Relaxed surfaces of PdHg3MoNb3C2 (P-3m1)

Miller indices refer to the conventional cell with roughly a = 6.2 Å, c = 9.9 Å. A slab's termination, or an adsorbate's site, needn't be the most stable one. Unless it was free, the lattice is the bulk crystal's, which may come from another functional.

A (0001) slab (4 C, 6 Hg, 2 Mo, 6 Nb and 2 Pd atoms), relaxed in RPBE:
20
Lattice="6.3737 0 0 -3.1869 5.5198 0 0 0 21.8501" pbc="T T F"
Hg 1.615 0.932 7.346
Hg 4.759 0.932 7.346
Hg 3.187 3.655 7.346
Pd 0 3.68 7.58
Nb 0 1.85 9.746
Nb -1.584 4.595 9.746
Nb 1.584 4.595 9.746
Mo 3.187 1.84 9.847
C 0 0 10.925
C 3.187 0 10.925
C -1.593 2.76 10.925
C 1.593 2.76 10.925
Mo 0 3.68 12.003
Nb 1.602 0.925 12.104
Nb 4.771 0.925 12.104
Nb 3.187 3.669 12.104
Pd 3.187 1.84 14.27
Hg 0 1.865 14.505
Hg -1.572 4.587 14.505
Hg 1.572 4.587 14.505

A (0001) slab with H added as an adsorbate (4 C, 1 H, 6 Hg, 2 Mo, 6 Nb and 2 Pd atoms), relaxed in RPBE with the first 12 atoms held:
21
Lattice="6.3737 0 0 -3.1869 5.5198 0 0 0 21.8501" pbc="T T F"
Hg 1.615 0.932 6.096
Hg 4.759 0.932 6.096
Hg 3.187 3.655 6.096
Pd 0 3.68 6.33
Nb 0 1.85 8.496
Nb -1.584 4.595 8.496
Nb 1.584 4.595 8.496
Mo 3.187 1.84 8.597
C 0 0 9.675
C 3.187 0 9.675
C -1.593 2.76 9.675
C 1.593 2.76 9.675
Nb 4.773 0.917 10.844
Mo -0.001 3.679 10.755
Nb 3.181 3.675 10.844
Nb 1.598 0.922 10.898
H 1.921 1.109 12.913
Pd 3.366 1.943 13.088
Hg -0.184 1.829 13.283
Hg -1.695 4.446 13.283
Hg 1.481 4.535 13.258

A (0001) slab with H added as an adsorbate (4 C, 1 H, 6 Hg, 2 Mo, 6 Nb and 2 Pd atoms), relaxed in RPBE with the first 12 atoms held:
21
Lattice="6.3737 0 0 -3.1869 5.5198 0 0 0 21.8501" pbc="T T F"
Hg 1.615 0.932 6.096
Hg 4.759 0.932 6.096
Hg 3.187 3.655 6.096
Pd 0 3.68 6.33
Nb 0 1.85 8.496
Nb -1.584 4.595 8.496
Nb 1.584 4.595 8.496
Mo 3.187 1.84 8.597
C 0 0 9.675
C 3.187 0 9.675
C -1.593 2.76 9.675
C 1.593 2.76 9.675
Mo -0.009 3.685 10.758
Nb 1.606 0.922 10.852
Nb 4.771 0.925 10.863
Nb 3.19 3.668 10.851
Pd 3.17 1.857 12.995
Hg -0.017 1.859 13.215
Hg 1.566 4.6 13.216
Hg -1.567 4.577 13.322
H -1.586 4.58 15.027

A (0001) slab with H added as an adsorbate (4 C, 1 H, 6 Hg, 2 Mo, 6 Nb and 2 Pd atoms), relaxed in RPBE with the first 12 atoms held:
21
Lattice="6.3737 0 0 -3.1869 5.5198 0 0 0 21.8501" pbc="T T F"
Hg 1.615 0.932 6.096
Hg 4.759 0.932 6.096
Hg 3.187 3.655 6.096
Pd 0 3.68 6.33
Nb 0 1.85 8.496
Nb -1.584 4.595 8.496
Nb 1.584 4.595 8.496
Mo 3.187 1.84 8.597
C 0 0 9.675
C 3.187 0 9.675
C -1.593 2.76 9.675
C 1.593 2.76 9.675
Mo 0 3.673 10.748
Nb 1.609 0.927 10.843
Nb 4.765 0.927 10.843
Nb 3.187 3.68 10.901
Pd 3.187 1.595 13.129
Hg 0 1.907 13.214
Hg -1.611 4.575 13.244
Hg 1.611 4.575 13.244
H 3.187 0.303 14.266

A (0001) slab with CO added as an adsorbate (5 C, 6 Hg, 2 Mo, 6 Nb, 1 O and 2 Pd atoms), relaxed in RPBE with the first 12 atoms held:
22
Lattice="6.3737 0 0 -3.1869 5.5198 0 0 0 21.8501" pbc="T T F"
Hg 1.615 0.932 6.096
Hg 4.759 0.932 6.096
Hg 3.187 3.655 6.096
Pd 0 3.68 6.33
Nb 0 1.85 8.496
Nb -1.584 4.595 8.496
Nb 1.584 4.595 8.496
Mo 3.187 1.84 8.597
C 0 0 9.675
C 3.187 0 9.675
C -1.593 2.76 9.675
C 1.593 2.76 9.675
Mo 0 3.68 10.769
Nb 1.604 0.926 10.854
Nb 4.77 0.926 10.854
Nb 3.187 3.668 10.854
Hg 0.005 1.852 13.211
Hg -1.58 4.589 13.21
Hg 1.584 4.591 13.212
Pd 3.188 1.839 13.309
C 3.193 1.833 15.28
O 3.194 1.832 16.434
